Relaxed structures from a DFT study of Sn on Al's site in LaAlO3 (R-3c)

They can include metastable forms, forms that only their symmetry keeps from distorting, and reference structures, such as a clean host or a free molecule. Many lattices were held, and may come from another functional. Learned potentials proposed many of the starting structures, and made any amorphous part.

A supercell with the defect (31 Al, 32 La, 96 O and 1 Sn atoms, charge +1), relaxed in r2SCAN:
160
Lattice="0 0 -13.1112 0 -12.3987 4.3704 -10.7376 6.1994 4.3704" pbc="T T T"
O -0.161 -4.64 -9.85
O -3.958 -2.587 -9.78
O -1.147 -2.139 -9.785
O -2.942 0.071 -9.778
O -6.642 2.204 -9.83
O -2.54 -6.196 -7.656
O -1.437 -3.733 -7.662
O -5.202 -1.537 -7.664
O -6.784 0.649 -7.652
O -1.418 0.625 -7.659
La -10.65 3.063 -7.674
O -7.918 3.099 -7.651
O -1.414 -8.641 -7.648
La -5.373 -6.208 -7.639
O -4.139 -4.029 -7.605
La -8.062 -1.549 -7.641
La -2.685 -1.549 -7.566
O -4.108 0.95 -7.609
O -9.488 5.29 -7.627
Al -5.371 -9.291 -6.553
Al -2.689 -4.652 -6.551
Al -5.369 0.005 -6.551
O -1.269 -10.221 -5.48
O -0.158 -7.759 -5.451
O -5.538 -7.733 -5.479
La -2.683 -7.738 -5.451
O -9.292 -5.583 -5.469
O -6.621 -5.271 -5.465
O -1.253 -5.29 -5.48
O -8.23 -3.102 -5.461
La -5.373 -3.101 -5.458
O -2.833 -3.096 -5.463
O -6.636 -0.919 -5.476
O -1.27 -0.907 -5.463
O -9.321 -0.635 -5.455
O -3.947 -0.648 -5.467
La -8.044 1.543 -5.451
O -3.956 -9.896 -5.44
O -3.931 -5.568 -5.44
O -5.538 1.537 -5.439
O -9.274 3.725 -5.435
Al -5.369 -6.199 -4.37
Al 0 -6.199 -4.371
Al -8.053 -1.55 -4.371
Al -2.685 -1.55 -4.37
Al -5.369 3.099 -4.37
Al -2.691 -10.813 -4.346
Al -10.704 3.088 -4.345
La -5.375 -9.291 -3.269
O -2.499 -9.288 -3.273
O -4.117 -7.128 -3.276
O -6.799 -6.839 -3.289
O -1.434 -6.817 -3.279
O -5.21 -4.657 -3.266
La -2.686 -4.654 -3.283
O -10.55 -4.619 -3.306
La -8.043 -4.645 -3.29
O -6.788 -2.477 -3.298
O -1.422 -2.451 -3.274
O -9.466 -2.168 -3.262
O -4.099 -2.193 -3.278
La -10.734 -0.008 -3.27
O -7.875 0.001 -3.28
La -5.372 0.003 -3.283
O -2.536 -0.003 -3.278
O -9.482 2.159 -3.269
O -4.116 2.19 -3.261
O -6.803 2.481 -3.279
O -10.549 4.633 -3.239
Al -8.046 -7.752 -2.182
Al -2.685 -7.749 -2.185
Al -10.732 -3.095 -2.188
Al -5.373 -3.098 -2.19
Al 0 -3.105 -2.19
Al -8.053 1.55 -2.185
Al -10.733 6.197 -2.181
La -2.684 -1.55 -1.175
La -2.683 -10.844 -1.088
O -0.159 -10.841 -1.105
O -3.936 -8.681 -1.091
O -6.61 -8.387 -1.113
O -1.253 -8.37 -1.095
O -8.19 -6.2 -1.087
La -5.374 -6.207 -1.1
O -2.87 -6.21 -1.097
La -10.661 -6.143 -1.067
O -6.636 -4.002 -1.087
O -1.261 -4.05 -1.132
O -9.324 -3.759 -1.095
O -3.951 -3.725 -1.082
La -8.063 -1.551 -1.102
O -0.168 -1.563 -1.077
O -5.558 -1.533 -1.131
O -9.304 0.619 -1.092
O -3.931 0.633 -1.079
O -6.625 0.94 -1.102
La -10.735 3.097 -1.088
O -8.231 3.098 -1.09
Al 0 -9.299 -0.001
Al -2.678 -4.685 -0.025
Al -8.053 -4.649 0
Al -5.403 0.012 -0.025
Al -8.054 4.65 0.001
O -2.427 -3.171 1.037
O -4.222 -0.961 1.044
O -1.411 -0.513 1.039
O -1.438 -9.931 1.07
La -2.686 -7.76 1.081
La -8.044 -7.748 1.102
O -5.211 -7.739 1.08
O -1.413 -5.602 1.069
O -6.783 -5.539 1.094
O -9.47 -5.297 1.087
O -4.1 -5.277 1.11
La -5.445 -3.156 1.067
La -10.732 -3.093 1.1
O -7.917 -3.099 1.087
O -9.497 -0.912 1.112
O -6.832 -0.625 1.065
O -5.208 1.54 1.109
O -10.568 1.562 1.069
La -8.063 1.557 1.081
O -6.786 3.734 1.084
O -9.471 4.019 1.105
Al -2.68 -10.846 2.181
Al -5.375 -6.204 2.188
Al -8.061 -1.547 2.182
Sn -2.684 -1.55 2.185
O -1.23 -11.469 3.235
La -5.373 -9.291 3.27
O -2.829 -9.302 3.285
O -6.64 -7.131 3.261
O -1.274 -7.095 3.28
O -3.955 -6.857 3.278
O -9.318 -6.822 3.297
La -8.063 -4.654 3.289
O -5.557 -4.68 3.306
La -2.672 -4.745 3.303
O -9.308 -2.46 3.289
O -6.619 -2.19 3.256
La -10.732 -0.008 3.269
O -8.188 0.001 3.28
La -5.456 0.037 3.304
O -9.322 2.451 3.281
Al -2.685 -7.749 4.37
Al -5.396 -3.123 4.395
Al -8.053 1.55 4.37
La -2.697 -10.754 5.438
O -4.095 -8.403 5.46
La -10.733 -6.198 5.458
O -7.876 -6.197 5.461
O -9.486 -4.028 5.464
O -6.815 -3.716 5.468
O -10.569 -1.566 5.479
O -9.464 0.896 5.459
Al -8.053 -4.649 6.555
Al -10.736 -0.008 6.553
La -8.044 -7.75 7.641
La -10.733 -3.091 7.639
Al -10.711 -6.176 8.716
